Relaxed structures from a DFT study of V on Si's site at the Si core of the basal 30° Shockley partial in SiC (P63mc)

They can include metastable forms and reference structures, such as a clean host or a free molecule. Learned potentials proposed many of the starting structures, and made any amorphous part.

The defect in the dipole's cell (C448Si447V, net moment 1 μB), relaxed in r2SCAN:
896
Lattice="19.1785 -20.1684 -0.681 18.2296 20.1684 0.7312 0 0 12.3107" pbc="T T T"
C 20.706 -0.312 0.019
Si 11.868 0.265 0.048
Si 17.145 0.311 0.036
Si 20.816 -2.2 0.141
C 15.395 -0.33 0.091
C 17.272 -17.957 0.186
Si 20.836 -17.332 0.191
C 20.888 -15.442 0.246
C 20.896 -5.354 0.246
Si 19.104 -4.729 0.233
C 19.051 -2.834 0.163
C 24.423 -2.82 0.199
Si 15.491 -2.219 0.196
Si 26.205 -2.168 0.229
C 15.554 -15.434 0.281
Si 19.114 -14.809 0.256
C 19.141 -12.913 0.288
C 24.502 -12.927 0.313
Si 15.585 -12.287 0.323
Si 20.926 -12.29 0.29
C 15.593 -10.403 0.324
C 20.932 -10.399 0.303
Si 17.369 -9.772 0.302
Si 22.714 -9.764 0.324
C 17.362 -7.879 0.286
C 22.706 -7.863 0.319
Si 15.582 -7.26 0.3
Si 20.918 -7.245 0.286
C 15.562 -5.375 0.274
Si 13.782 -4.756 0.313
Si 24.467 -4.708 0.285
C 13.742 -2.862 0.278
Si 10.25 -2.318 0.338
C 13.807 -12.902 0.362
C 10.258 -10.39 0.427
C 26.288 -10.405 0.384
Si 12.037 -9.774 0.375
C 12.033 -7.892 0.357
Si 10.253 -7.285 0.418
Si 26.284 -7.216 0.393
C 10.249 -5.413 0.422
C 26.279 -5.304 0.362
Si 28.071 -9.77 0.45
C 28.067 -7.858 0.476
Si 8.479 -4.785 0.496
Si 29.893 -4.703 0.542
C 8.486 -2.906 0.535
C 31.672 -5.351 0.593
C 29.937 -2.807 0.602
Si 4.998 -2.222 0.649
Si 8.667 0.248 0.591
C 3.22 -2.845 0.663
Si 31.751 -2.189 0.683
C 5.074 -0.327 0.747
C 31.88 -0.294 0.827
Si 3.325 0.312 0.774
Si 35.423 0.321 0.832
Si 30.137 0.355 0.892
C 3.426 2.202 0.871
Si 7.051 2.787 0.937
C 8.848 2.114 0.989
C 30.208 2.249 1.017
Si 33.741 2.846 0.954
C 7.09 4.685 0.995
Si 5.304 5.338 0.963
Si 7.112 7.859 1.04
Si 28.478 2.964 1.139
Si 10.698 5.296 1.122
Si 32.019 5.376 1.066
C 10.69 7.211 1.124
C 28.494 4.829 1.168
Si 26.713 5.421 1.244
C 26.709 7.299 1.234
Si 12.473 7.852 1.206
Si 28.489 7.905 1.173
C 12.465 9.753 1.215
Si 24.927 10.4 1.228
C 24.929 12.281 1.223
Si 12.472 12.922 1.246
C 24.988 2.258 1.322
C 12.498 4.684 1.26
C 23.179 4.757 1.327
Si 16.077 5.35 1.33
Si 21.402 5.375 1.347
C 16.052 7.246 1.285
C 21.383 7.266 1.312
Si 17.828 7.877 1.306
Si 23.153 7.898 1.287
C 17.818 9.766 1.293
C 23.149 9.778 1.267
Si 14.249 10.389 1.261
Si 19.597 10.4 1.293
C 14.253 12.291 1.28
C 19.603 12.293 1.299
Si 17.827 12.915 1.307
Si 23.158 12.909 1.27
C 17.852 14.805 1.337
C 23.174 14.792 1.3
Si 16.081 15.438 1.335
Si 21.41 15.431 1.335
C 14.341 2.19 1.425
C 19.705 2.216 1.435
Si 12.524 2.786 1.356
Si 17.917 2.837 1.432
Si 23.218 2.869 1.38
C 17.865 4.726 1.362
C 16.132 17.334 1.395
Si 17.922 17.964 1.413
Si 19.804 0.321 1.544
Si 25.055 0.36 1.479
C 18.004 19.859 1.491
C 18.058 -0.322 1.581
C 23.324 -0.297 1.553
Si 14.452 0.298 1.604
C 19.932 -17.959 1.716
Si 18.168 -17.328 1.733
C 16.393 -2.846 1.735
C 21.725 -2.825 1.703
Si 18.149 -2.21 1.691
Si 23.495 -2.184 1.701
C 12.663 -0.352 1.696
C 18.217 -15.439 1.789
Si 16.448 -14.804 1.819
Si 21.793 -14.815 1.795
C 21.819 -12.916 1.827
Si 18.252 -12.29 1.832
Si 23.607 -12.295 1.85
C 18.26 -10.401 1.839
Si 20.039 -9.768 1.839
C 14.695 -7.88 1.848
C 20.03 -7.872 1.826
Si 18.248 -7.253 1.818
C 18.225 -5.365 1.783
C 23.578 -5.341 1.826
Si 16.441 -4.739 1.795
Si 21.78 -4.72 1.781
C 27.197 -2.736 1.831
Si 12.828 -2.234 1.809
C 16.472 -12.912 1.852
Si 12.925 -12.274 1.913
C 12.928 -10.396 1.906
C 23.61 -10.398 1.869
Si 14.703 -9.771 1.866
Si 25.394 -9.762 1.914
C 25.387 -7.851 1.922
Si 12.913 -7.266 1.884
Si 23.596 -7.235 1.865
C 12.894 -5.379 1.868
Si 11.114 -4.758 1.944
Si 27.187 -4.664 1.911
Si 9.365 -9.774 1.975
C 9.362 -7.898 1.962
Si 7.589 -7.276 2.022
Si 28.965 -7.227 2.033
C 7.598 -5.4 2.045
C 28.973 -5.322 2.05
C 11.067 -2.832 1.951
Si 5.838 -4.75 2.104
Si 7.665 -2.259 2.117
Si 29.039 -2.157 2.133
Si 32.58 -4.721 2.155
C 5.876 -2.856 2.162
C 32.631 -2.824 2.22
Si 2.348 -2.208 2.213
C 7.827 -0.367 2.195
Si 34.431 -2.2 2.26
C 2.421 -0.314 2.29
Si 0.668 0.319 2.312
Si 6.026 0.287 2.276
Si 27.584 0.543 2.28
C 29.239 -0.283 2.421
C 34.52 -0.305 2.358
Si 32.76 0.332 2.391
C 6.126 2.174 2.443
Si 4.345 2.82 2.427
C 32.847 2.221 2.489
C 4.395 4.713 2.486
Si 9.781 2.727 2.62
Si 31.094 2.864 2.558
C 9.792 4.645 2.625
C 31.127 4.753 2.611
Si 8.001 5.309 2.559
C 8.008 7.221 2.584
C 27.61 2.356 2.697
Si 29.371 5.42 2.694
C 29.378 7.298 2.705
Si 9.793 7.848 2.652
C 9.787 9.754 2.679
Si 11.569 10.391 2.745
Si 25.848 2.92 2.828
C 25.826 4.793 2.801
Si 13.395 5.329 2.801
Si 24.053 5.399 2.849
C 13.375 7.231 2.761
C 24.043 7.283 2.823
Si 15.154 7.866 2.811
Si 20.493 7.885 2.848
Si 25.818 7.904 2.778
C 15.144 9.759 2.807
C 20.486 9.771 2.831
C 25.815 9.778 2.759
Si 16.925 10.395 2.829
Si 22.262 10.403 2.81
C 11.569 12.299 2.77
C 16.931 12.291 2.841
C 22.267 12.291 2.811
Si 15.152 12.916 2.829
Si 20.495 12.915 2.839
C 11.607 2.135 2.898
C 22.352 2.231 2.94
C 15.191 4.713 2.87
C 20.526 4.737 2.898
Si 18.745 5.362 2.893
C 18.721 7.256 2.852
C 15.177 14.808 2.859
C 20.516 14.802 2.868
Si 18.749 15.436 2.885
C 18.795 17.33 2.942
C 26.036 -0.253 3.018
C 17.037 2.206 2.98
Si 15.239 2.824 2.953
Si 20.574 2.849 2.96
C 15.403 -0.334 3.135
C 20.691 -0.312 3.106
Si 17.149 0.311 3.094
Si 22.435 0.336 3.065
C 19.047 -2.835 3.245
Si 20.811 -2.2 3.221
C 17.271 -17.956 3.262
Si 20.838 -17.333 3.267
C 20.889 -15.442 3.323
Si 19.115 -14.809 3.333
C 15.563 -5.376 3.348
C 20.894 -5.355 3.326
Si 19.103 -4.729 3.312
C 13.742 -2.867 3.334
C 24.442 -2.792 3.272
Si 15.491 -2.222 3.261
Si 26.228 -2.121 3.294
Si 11.792 0.255 3.297
C 15.555 -15.433 3.357
C 13.808 -12.902 3.44
C 19.142 -12.913 3.366
C 24.5 -12.924 3.391
Si 15.586 -12.287 3.399
Si 20.926 -12.29 3.367
C 15.593 -10.403 3.399
C 20.932 -10.399 3.38
Si 17.37 -9.772 3.379
Si 22.713 -9.765 3.402
C 12.033 -7.892 3.434
C 17.362 -7.879 3.362
C 22.704 -7.865 3.399
Si 15.583 -7.261 3.377
Si 20.917 -7.246 3.365
C 26.279 -5.305 3.44
Si 13.783 -4.758 3.385
Si 24.475 -4.694 3.361
C 10.257 -10.388 3.505
C 26.288 -10.405 3.462
Si 12.037 -9.774 3.451
Si 28.071 -9.77 3.528
Si 10.253 -7.286 3.486
Si 26.284 -7.215 3.471
C 10.248 -5.416 3.492
C 28.066 -7.858 3.554
Si 8.476 -4.79 3.584
Si 29.891 -4.698 3.621
C 8.474 -2.917 3.646
Si 10.229 -2.316 3.598
C 31.67 -5.349 3.671
C 3.221 -2.844 3.735
C 29.929 -2.797 3.683
Si 5 -2.221 3.718
Si 31.744 -2.185 3.764
C 5.083 -0.327 3.79
Si 3.33 0.312 3.831
Si 8.594 0.262 3.841
C 31.846 -0.291 3.916
Si 35.423 0.322 3.907
C 3.429 2.202 3.945
Si 30.083 0.358 3.984
Si 7.036 2.802 4.022
Si 33.741 2.848 4.03
Si 5.3 5.342 4.041
C 8.812 2.138 4.085
C 30.201 2.242 4.099
C 7.082 4.695 4.074
Si 32.02 5.376 4.142
Si 7.111 7.859 4.118
C 10.218 -0.507 4.161
Si 28.468 2.92 4.221
C 28.484 4.798 4.242
Si 10.7 5.296 4.197
C 10.691 7.211 4.2
C 12.503 4.688 4.331
Si 26.712 5.415 4.32
C 26.71 7.295 4.311
Si 12.473 7.852 4.283
Si 28.488 7.908 4.25
C 12.465 9.753 4.293
C 23.15 9.777 4.344
Si 14.248 10.39 4.339
Si 24.927 10.4 4.305
C 24.929 12.282 4.3
Si 12.471 12.923 4.324
Si 23.159 12.909 4.345
C 24.995 2.261 4.397
Si 12.537 2.796 4.427
C 17.864 4.725 4.44
C 23.181 4.755 4.404
Si 16.076 5.348 4.408
Si 21.404 5.374 4.424
C 16.052 7.245 4.363
C 21.384 7.266 4.389
Si 17.828 7.876 4.384
Si 23.154 7.898 4.364
C 17.818 9.765 4.37
Si 19.596 10.399 4.371
C 14.252 12.291 4.358
C 19.603 12.293 4.377
Si 17.827 12.915 4.385
C 17.853 14.805 4.415
C 23.174 14.792 4.373
Si 16.081 15.438 4.412
Si 21.41 15.431 4.41
Si 25.107 0.369 4.519
C 14.357 2.191 4.498
C 19.702 2.216 4.515
Si 17.914 2.836 4.511
Si 23.222 2.867 4.454
C 16.133 17.333 4.471
Si 17.923 17.964 4.49
C 23.358 -0.289 4.604
Si 19.793 0.32 4.625
C 18.004 19.859 4.569
C 18.039 -0.32 4.663
Si 14.537 0.297 4.666
C 19.936 -17.96 4.792
Si 18.17 -17.329 4.81
C 16.382 -2.843 4.814
C 21.731 -2.821 4.778
Si 18.141 -2.209 4.77
Si 23.502 -2.175 4.772
C 12.848 -0.367 4.753
C 18.218 -15.439 4.866
Si 16.449 -14.804 4.896
Si 21.79 -14.811 4.873
C 16.472 -12.911 4.929
C 21.818 -12.914 4.905
Si 18.253 -12.289 4.91
Si 23.606 -12.295 4.928
C 18.26 -10.401 4.917
C 23.61 -10.398 4.948
Si 14.708 -9.776 4.944
Si 20.038 -9.768 4.916
C 14.706 -7.893 4.925
C 20.029 -7.872 4.905
Si 18.246 -7.253 4.896
Si 23.597 -7.232 4.94
C 12.928 -5.418 4.946
C 18.221 -5.364 4.862
C 23.581 -5.337 4.899
Si 16.436 -4.738 4.873
Si 21.782 -4.717 4.857
C 27.194 -2.733 4.905
Si 12.874 -2.261 4.883
Si 12.925 -12.273 4.988
C 12.929 -10.395 4.983
Si 25.393 -9.762 4.992
C 9.365 -7.89 5.041
C 25.387 -7.85 5
Si 12.93 -7.286 4.961
Si 11.154 -4.837 5.019
Si 27.186 -4.66 4.985
C 11.167 -3.008 5.021
Si 9.366 -9.77 5.053
Si 7.588 -7.277 5.101
Si 28.965 -7.226 5.11
C 7.59 -5.405 5.125
C 28.972 -5.321 5.127
Si 5.828 -4.756 5.183
Si 32.582 -4.723 5.231
C 5.843 -2.869 5.242
Si 7.602 -2.251 5.198
Si 29.019 -2.147 5.217
C 32.635 -2.827 5.293
Si 2.355 -2.209 5.29
Si 34.433 -2.2 5.335
C 7.615 -0.358 5.295
C 2.44 -0.313 5.366
C 34.525 -0.305 5.429
Si 0.678 0.318 5.387
Si 5.929 0.303 5.367
C 29.156 -0.261 5.504
Si 32.77 0.332 5.455
C 6.101 2.188 5.524
Si 4.334 2.831 5.507
C 32.848 2.222 5.563
Si 31.096 2.865 5.63
C 4.389 4.72 5.564
Si 8.003 5.31 5.636
Si 9.8 2.74 5.687
C 9.797 4.652 5.702
C 31.128 4.753 5.685
C 8.008 7.221 5.662
Si 9.793 7.848 5.73
C 27.589 2.37 5.779
Si 29.372 5.42 5.759
C 13.374 7.229 5.839
C 29.378 7.297 5.776
C 9.787 9.754 5.757
C 25.816 9.78 5.836
Si 11.569 10.392 5.822
C 11.569 12.3 5.848
C 10.244 -0.515 5.9
Si 25.837 2.93 5.904
C 25.822 4.798 5.881
Si 13.393 5.325 5.882
Si 24.051 5.401 5.926
C 18.722 7.255 5.929
C 24.042 7.285 5.901
Si 15.154 7.865 5.889
Si 20.494 7.885 5.926
Si 25.818 7.905 5.855
C 15.143 9.759 5.884
C 20.486 9.771 5.908
Si 16.925 10.394 5.906
Si 22.263 10.403 5.888
C 16.931 12.291 5.919
C 22.269 12.292 5.889
Si 15.153 12.915 5.906
Si 20.496 12.916 5.916
C 15.178 14.807 5.936
C 20.518 14.803 5.946
C 11.638 2.154 5.957
C 22.359 2.23 6.016
Si 15.235 2.823 6.034
Si 20.578 2.848 6.037
C 15.189 4.713 5.95
C 20.528 4.736 5.975
Si 18.746 5.361 5.97
Si 18.751 15.437 5.962
C 18.799 17.331 6.018
C 25.946 -0.286 6.066
Si 22.456 0.336 6.128
Si 27.588 0.553 6.143
C 17.034 2.206 6.063
C 15.395 -0.33 6.247
C 20.707 -0.311 6.177
Si 11.868 0.265 6.204
Si 17.144 0.312 6.193
C 17.273 -17.956 6.338
Si 20.836 -17.332 6.346
C 19.051 -2.834 6.319
C 24.43 -2.801 6.35
Si 20.816 -2.199 6.296
C 15.555 -15.432 6.434
C 20.888 -15.442 6.401
Si 19.114 -14.809 6.411
C 19.142 -12.913 6.444
Si 20.926 -12.29 6.446
C 17.362 -7.879 6.441
Si 20.918 -7.245 6.442
C 15.562 -5.375 6.429
C 20.896 -5.354 6.402
Si 19.104 -4.729 6.388
Si 24.472 -4.698 6.439
C 13.742 -2.862 6.433
Si 15.491 -2.219 6.352
Si 26.207 -2.139 6.362
C 13.807 -12.901 6.516
C 24.502 -12.927 6.469
Si 15.586 -12.287 6.477
C 15.593 -10.403 6.48
C 20.932 -10.398 6.458
C 26.288 -10.405 6.54
Si 12.037 -9.773 6.53
Si 17.369 -9.772 6.457
Si 22.714 -9.764 6.48
C 12.033 -7.892 6.512
C 22.705 -7.862 6.475
Si 15.582 -7.26 6.455
Si 26.284 -7.213 6.549
C 26.279 -5.301 6.518
Si 13.782 -4.756 6.468
Si 10.25 -2.318 6.493
C 10.257 -10.389 6.582
Si 28.071 -9.77 6.605
C 28.066 -7.857 6.631
Si 10.253 -7.285 6.573
C 10.249 -5.413 6.577
C 31.673 -5.351 6.747
Si 8.479 -4.785 6.651
Si 29.895 -4.7 6.694
C 8.486 -2.906 6.69
C 29.94 -2.802 6.75
Si 8.667 0.247 6.747
C 3.22 -2.845 6.818
Si 4.998 -2.222 6.804
Si 31.755 -2.191 6.836
C 5.074 -0.327 6.902
Si 3.326 0.312 6.929
C 31.885 -0.296 6.977
Si 30.148 0.346 7.049
Si 35.426 0.322 6.98
C 3.426 2.203 7.026
C 8.848 2.114 7.144
Si 7.051 2.787 7.092
Si 33.743 2.848 7.105
Si 5.304 5.338 7.118
C 30.205 2.244 7.171
C 7.09 4.684 7.15
Si 32.02 5.377 7.218
Si 7.112 7.859 7.196
Si 28.483 2.974 7.293
C 28.493 4.829 7.316
Si 10.698 5.296 7.278
C 10.69 7.211 7.279
Si 28.489 7.906 7.326
C 12.498 4.684 7.415
Si 26.712 5.422 7.398
C 16.053 7.246 7.44
C 26.709 7.299 7.388
Si 12.473 7.852 7.361
Si 23.154 7.897 7.442
C 12.465 9.753 7.371
C 17.818 9.765 7.448
C 23.15 9.777 7.422
Si 14.249 10.389 7.416
Si 19.597 10.399 7.448
Si 24.927 10.4 7.384
C 14.253 12.291 7.435
C 24.929 12.281 7.379
Si 12.472 12.922 7.401
Si 23.159 12.909 7.425
C 24.999 2.254 7.478
Si 12.524 2.786 7.511
Si 23.223 2.866 7.535
C 17.865 4.726 7.517
C 23.183 4.754 7.483
Si 16.077 5.35 7.485
Si 21.404 5.373 7.502
C 21.384 7.265 7.467
Si 17.828 7.876 7.461
C 19.603 12.293 7.454
Si 17.828 12.915 7.462
C 17.853 14.805 7.492
C 23.174 14.792 7.455
Si 16.081 15.438 7.489
Si 21.41 15.431 7.491
C 16.133 17.334 7.547
Si 25.076 0.356 7.608
C 14.34 2.19 7.581
C 19.706 2.216 7.59
Si 17.917 2.837 7.587
Si 17.924 17.964 7.566
C 18.006 19.859 7.642
C 18.06 -0.321 7.737
C 23.346 -0.297 7.698
Si 19.807 0.321 7.7
Si 18.15 -2.21 7.847
Si 14.452 0.298 7.759
C 19.932 -17.959 7.871
Si 18.168 -17.328 7.888
C 18.216 -15.439 7.944
C 18.225 -5.365 7.939
Si 21.781 -4.718 7.935
C 16.393 -2.846 7.891
C 21.73 -2.823 7.858
Si 23.501 -2.183 7.855
C 12.663 -0.352 7.852
Si 16.448 -14.804 7.974
Si 21.793 -14.815 7.95
C 16.472 -12.912 8.007
C 21.819 -12.916 7.982
Si 18.252 -12.29 7.988
Si 23.607 -12.295 8.005
C 18.26 -10.401 7.995
C 23.61 -10.397 8.024
Si 14.703 -9.77 8.022
Si 20.039 -9.768 7.994
C 14.695 -7.88 8.003
C 20.03 -7.872 7.982
Si 12.913 -7.266 8.039
Si 18.247 -7.253 7.974
Si 23.597 -7.232 8.019
C 12.894 -5.379 8.024
C 23.581 -5.336 7.98
Si 16.441 -4.739 7.95
C 27.208 -2.72 7.979
Si 12.828 -2.234 7.965
Si 12.926 -12.273 8.067
C 12.929 -10.396 8.061
Si 9.365 -9.774 8.13
Si 25.394 -9.761 8.07
C 9.362 -7.898 8.117
C 25.387 -7.849 8.077
Si 11.114 -4.758 8.1
Si 27.191 -4.656 8.062
C 11.067 -2.832 8.107
Si 7.589 -7.276 8.178
Si 28.965 -7.227 8.187
C 7.598 -5.4 8.2
C 28.975 -5.322 8.202
Si 5.838 -4.75 8.26
Si 32.583 -4.724 8.309
C 5.876 -2.856 8.318
Si 7.665 -2.259 8.272
Si 29.057 -2.162 8.291
C 32.637 -2.827 8.372
Si 2.348 -2.208 8.368
Si 34.436 -2.2 8.413
C 7.827 -0.367 8.35
C 2.42 -0.314 8.445
Si 6.025 0.287 8.431
C 34.535 -0.306 8.506
Si 0.668 0.319 8.466
Si 32.782 0.332 8.535
Si 27.649 0.552 8.509
C 29.289 -0.296 8.594
C 6.126 2.174 8.599
C 32.853 2.223 8.638
Si 4.344 2.819 8.583
C 4.395 4.713 8.641
Si 31.101 2.867 8.71
Si 8.001 5.309 8.714
C 8.008 7.221 8.74
Si 9.781 2.727 8.775
C 9.791 4.645 8.781
C 31.13 4.755 8.762
Si 29.376 5.425 8.844
Si 9.793 7.849 8.808
C 9.787 9.754 8.834
C 27.625 2.372 8.857
C 13.375 7.231 8.916
C 29.379 7.301 8.856
Si 25.819 7.904 8.934
C 25.816 9.778 8.915
Si 11.57 10.391 8.9
C 11.57 12.299 8.925
Si 25.856 2.921 8.984
C 15.191 4.713 9.025
C 25.83 4.793 8.957
Si 13.395 5.329 8.956
Si 18.745 5.361 9.048
Si 24.055 5.398 9.005
C 18.721 7.256 9.007
C 24.044 7.283 8.979
Si 15.154 7.866 8.967
Si 20.494 7.885 9.003
C 15.144 9.759 8.962
C 20.486 9.771 8.986
Si 16.926 10.394 8.984
Si 22.262 10.403 8.965
C 16.932 12.291 8.996
C 22.267 12.291 8.966
Si 15.153 12.915 8.984
Si 20.495 12.915 8.994
C 15.179 14.807 9.013
C 20.516 14.802 9.024
Si 18.749 15.436 9.04
C 11.607 2.135 9.053
C 17.037 2.206 9.135
C 22.356 2.231 9.094
Si 15.239 2.824 9.108
Si 20.576 2.848 9.114
C 20.527 4.737 9.053
C 18.795 17.33 9.096
C 26.066 -0.245 9.173
Si 17.149 0.311 9.25
Si 22.448 0.337 9.215
C 15.404 -0.334 9.291
C 20.702 -0.311 9.26
C 17.272 -17.957 9.417
Si 20.837 -17.333 9.422
C 19.05 -2.834 9.4
C 24.45 -2.788 9.427
Si 15.491 -2.222 9.417
Si 20.815 -2.2 9.376
Si 26.239 -2.122 9.448
C 15.555 -15.433 9.512
C 20.889 -15.442 9.479
Si 19.114 -14.809 9.489
C 19.141 -12.914 9.521
C 24.5 -12.924 9.546
Si 20.926 -12.29 9.523
C 20.932 -10.399 9.535
Si 17.37 -9.772 9.534
C 17.362 -7.879 9.517
Si 15.583 -7.261 9.532
Si 20.918 -7.245 9.52
C 15.563 -5.376 9.504
C 20.895 -5.354 9.481
Si 13.783 -4.758 9.541
Si 19.104 -4.729 9.467
Si 24.479 -4.692 9.516
C 13.742 -2.867 9.49
Si 11.792 0.255 9.452
C 13.808 -12.902 9.594
Si 15.586 -12.287 9.554
C 15.593 -10.403 9.554
C 26.288 -10.405 9.617
Si 12.037 -9.774 9.607
Si 22.713 -9.765 9.557
C 12.033 -7.892 9.589
C 22.705 -7.865 9.552
Si 10.253 -7.287 9.641
Si 26.285 -7.213 9.625
C 10.248 -5.416 9.648
C 26.283 -5.3 9.593
C 10.257 -10.388 9.661
Si 28.071 -9.77 9.683
C 28.067 -7.857 9.708
Si 8.476 -4.791 9.74
C 31.675 -5.354 9.825
Si 29.897 -4.708 9.773
C 8.474 -2.917 9.801
C 29.945 -2.817 9.831
Si 10.229 -2.317 9.754
C 3.22 -2.844 9.89
Si 4.999 -2.221 9.873
Si 31.758 -2.187 9.917
C 5.083 -0.327 9.946
Si 3.329 0.312 9.987
Si 8.594 0.262 9.996
C 31.899 -0.293 10.058
Si 35.427 0.321 10.063
Si 30.152 0.351 10.124
C 3.428 2.202 10.101
C 8.812 2.138 10.241
C 30.219 2.244 10.249
Si 7.036 2.802 10.177
Si 33.743 2.847 10.185
C 7.082 4.695 10.23
Si 5.3 5.342 10.197
C 10.218 -0.507 10.316
Si 32.02 5.377 10.297
Si 7.111 7.859 10.273
Si 28.486 2.938 10.376
C 28.495 4.814 10.393
Si 10.7 5.296 10.352
C 10.691 7.211 10.355
Si 12.473 7.852 10.439
Si 28.489 7.907 10.406
C 12.465 9.753 10.448
C 12.503 4.688 10.486
Si 26.716 5.416 10.477
C 16.052 7.245 10.518
C 21.383 7.267 10.544
C 26.711 7.296 10.466
Si 17.828 7.876 10.539
Si 23.154 7.898 10.519
C 17.818 9.765 10.526
C 23.15 9.778 10.499
Si 14.249 10.389 10.494
Si 19.597 10.399 10.526
Si 24.927 10.4 10.461
C 14.254 12.29 10.513
C 19.603 12.293 10.532
C 24.929 12.282 10.455
Si 12.474 12.921 10.479
Si 17.828 12.915 10.54
Si 23.159 12.909 10.5
C 23.174 14.793 10.528
C 24.995 2.271 10.55
Si 12.537 2.796 10.582
Si 23.22 2.871 10.61
C 17.864 4.725 10.595
C 23.181 4.757 10.56
Si 16.076 5.348 10.563
Si 21.403 5.375 10.579
C 17.853 14.805 10.57
Si 16.081 15.438 10.568
Si 21.41 15.432 10.566
C 16.133 17.334 10.627
Si 17.923 17.964 10.646
Si 25.108 0.388 10.668
C 14.357 2.191 10.653
C 19.703 2.215 10.668
Si 17.914 2.835 10.665
C 18.006 19.859 10.725
C 18.041 -0.32 10.817
C 23.368 -0.291 10.763
Si 14.537 0.297 10.821
Si 19.796 0.32 10.779
C 19.935 -17.96 10.949
C 21.735 -2.82 10.933
Si 18.143 -2.209 10.924
Si 23.508 -2.181 10.931
C 12.847 -0.367 10.908
Si 18.169 -17.33 10.967
C 18.217 -15.44 11.022
Si 21.79 -14.812 11.028
C 18.222 -5.364 11.017
Si 16.436 -4.737 11.029
Si 21.783 -4.718 11.012
C 16.383 -2.842 10.969
Si 12.874 -2.261 11.038
Si 16.447 -14.805 11.053
C 16.471 -12.911 11.085
C 21.818 -12.914 11.06
Si 12.925 -12.273 11.145
Si 18.252 -12.29 11.066
Si 23.606 -12.295 11.084
C 12.929 -10.395 11.139
C 18.26 -10.401 11.072
C 23.61 -10.398 11.103
Si 14.708 -9.776 11.099
Si 20.038 -9.769 11.072
Si 25.394 -9.762 11.147
C 14.706 -7.893 11.08
C 20.029 -7.872 11.06
Si 12.93 -7.286 11.117
Si 18.246 -7.253 11.051
Si 23.597 -7.234 11.094
C 12.928 -5.418 11.101
C 23.581 -5.34 11.052
Si 27.189 -4.662 11.141
C 27.2 -2.726 11.065
Si 9.366 -9.77 11.209
C 9.365 -7.89 11.196
C 25.388 -7.85 11.154
Si 11.154 -4.838 11.174
C 11.167 -3.008 11.176
Si 7.588 -7.278 11.257
Si 28.965 -7.228 11.266
C 7.59 -5.405 11.281
C 28.974 -5.323 11.282
Si 5.828 -4.756 11.338
Si 32.582 -4.724 11.388
C 5.843 -2.87 11.397
Si 7.602 -2.251 11.354
Si 2.355 -2.209 11.446
Si 29.051 -2.161 11.36
C 32.636 -2.827 11.452
Si 34.434 -2.201 11.493
C 7.615 -0.358 11.45
C 2.439 -0.313 11.522
Si 0.676 0.318 11.544
Si 5.929 0.303 11.522
C 29.284 -0.307 11.612
C 34.532 -0.306 11.59
Si 32.781 0.331 11.614
C 6.101 2.188 11.679
C 32.853 2.221 11.72
Si 4.334 2.831 11.663
C 4.388 4.72 11.719
Si 9.8 2.74 11.843
Si 31.101 2.866 11.786
C 31.13 4.754 11.842
Si 8.003 5.31 11.791
C 8.008 7.221 11.817
C 27.605 2.426 11.93
C 9.797 4.652 11.857
Si 29.373 5.421 11.92
C 29.379 7.298 11.933
Si 9.793 7.848 11.885
C 9.787 9.754 11.912
C 25.819 4.804 12.037
Si 13.393 5.325 12.037
C 13.374 7.228 11.995
Si 15.154 7.865 12.045
Si 25.819 7.905 12.011
C 15.144 9.758 12.04
C 25.816 9.78 11.992
Si 11.57 10.391 11.978
Si 22.263 10.404 12.043
C 11.57 12.299 12.003
C 22.269 12.293 12.044
C 10.244 -0.515 12.055
V 27.555 0.472 12.067
C 11.638 2.154 12.113
Si 25.843 2.932 12.062
C 15.189 4.713 12.106
C 20.527 4.737 12.13
Si 18.745 5.361 12.126
Si 24.05 5.404 12.083
C 18.721 7.256 12.085
C 24.041 7.287 12.056
Si 20.493 7.886 12.081
C 20.486 9.772 12.063
Si 16.925 10.394 12.062
C 16.932 12.291 12.074
Si 15.153 12.915 12.062
Si 20.496 12.916 12.071
C 15.179 14.807 12.092
C 20.518 14.803 12.101
Si 18.75 15.437 12.118
C 17.035 2.206 12.217
C 22.357 2.231 12.17
Si 15.235 2.823 12.189
Si 20.576 2.848 12.191
C 18.798 17.331 12.175
C 25.865 -0.333 12.284
Si 22.455 0.337 12.289
